Relaxed structures: R-3m NaLuS2(0001) on P-3m1 MgBr2(0001)

2 cells of NaLuS2(0001) on 2 of MgBr2(0001), with [11-20] along [11-20]; the film is strained by −1.1% and −1.1% in the plane and +0.8% along its normal. The learned potential PET-MAD placed the film on the substrate, for up to three pairs of terminations. DFT then relaxed up to 6 Å on each side of the interface, with the rest of the substrate held and the rest of the film rigid, and the same atoms of each slab alone.

The interface (12 Br, 6 Lu, 6 Mg, 6 Na and 12 S atoms), relaxed in r2SCAN+rVV10:
42
Lattice="3.8236 0 0 0 6.6227 0 0 0 50.4" pbc="T T F"
Br 1.914 1.105 6.841
Br 0.002 4.416 6.841
Mg 0 0.002 8.344
Mg 1.912 3.314 8.344
Br 0.003 2.209 9.838
Br 1.914 5.52 9.838
Br 1.912 1.104 13.098
Br 0 4.415 13.098
Mg 0 0 14.596
Mg 1.912 3.311 14.596
Br 0 2.208 16.093
Br 1.912 5.519 16.093
Br 1.916 1.118 19.336
Br 0.004 4.42 19.315
Mg 1.916 3.337 20.814
Mg 0.004 6.616 20.838
Br 0.004 2.225 22.33
Br 1.916 5.519 22.335
Na 1.914 1.11 24.598
S 1.914 3.316 26
S 0.003 6.592 25.987
Lu 0.002 2.219 27.491
Lu 1.914 5.484 27.484
S 1.914 1.083 28.971
S 0.002 4.413 28.985
Na 1.914 3.299 30.785
Na 0.003 6.611 30.785
S 0.002 2.194 32.586
S 1.914 5.506 32.586
Lu 1.915 1.091 34.081
Lu 0.003 4.403 34.081
S 1.915 3.299 35.577
S 0.003 6.61 35.577
Na 0.003 2.195 37.377
Na 1.914 5.507 37.377
S 1.914 1.104 39.164
S 0.002 4.39 39.157
Lu 1.914 3.317 40.674
Lu 0.002 6.59 40.65
S 1.915 5.5 42.149
S 0.002 2.203 42.189
Na 1.916 1.065 43.574

The strained slab of R-3m NaLuS2(0001) alone (6 Lu, 6 Na and 12 S atoms), relaxed in r2SCAN+rVV10:
24
Lattice="3.8236 0 0 0 6.6227 0 0 0 32" pbc="T T F"
Na 1.918 1.113 6.498
S 1.918 3.306 7.93
S 0.006 6.597 7.897
Lu 0.006 2.214 9.417
Lu 1.918 5.481 9.396
S 1.918 1.075 10.893
S 0.006 4.415 10.9
Na 1.918 3.297 12.702
Na 0.006 6.608 12.702
S 0.006 2.192 14.503
S 1.917 5.503 14.503
Lu 1.918 1.089 15.999
Lu 0.007 4.401 15.999
S 1.918 3.296 17.494
S 0.006 6.608 17.494
Na 0.006 2.193 19.294
Na 1.918 5.505 19.294
S 1.918 1.102 21.081
S 0.006 4.388 21.074
Lu 1.917 3.315 22.591
Lu 0.005 6.588 22.567
S 0.005 2.201 24.106
S 1.919 5.498 24.066
Na 1.919 1.063 25.491
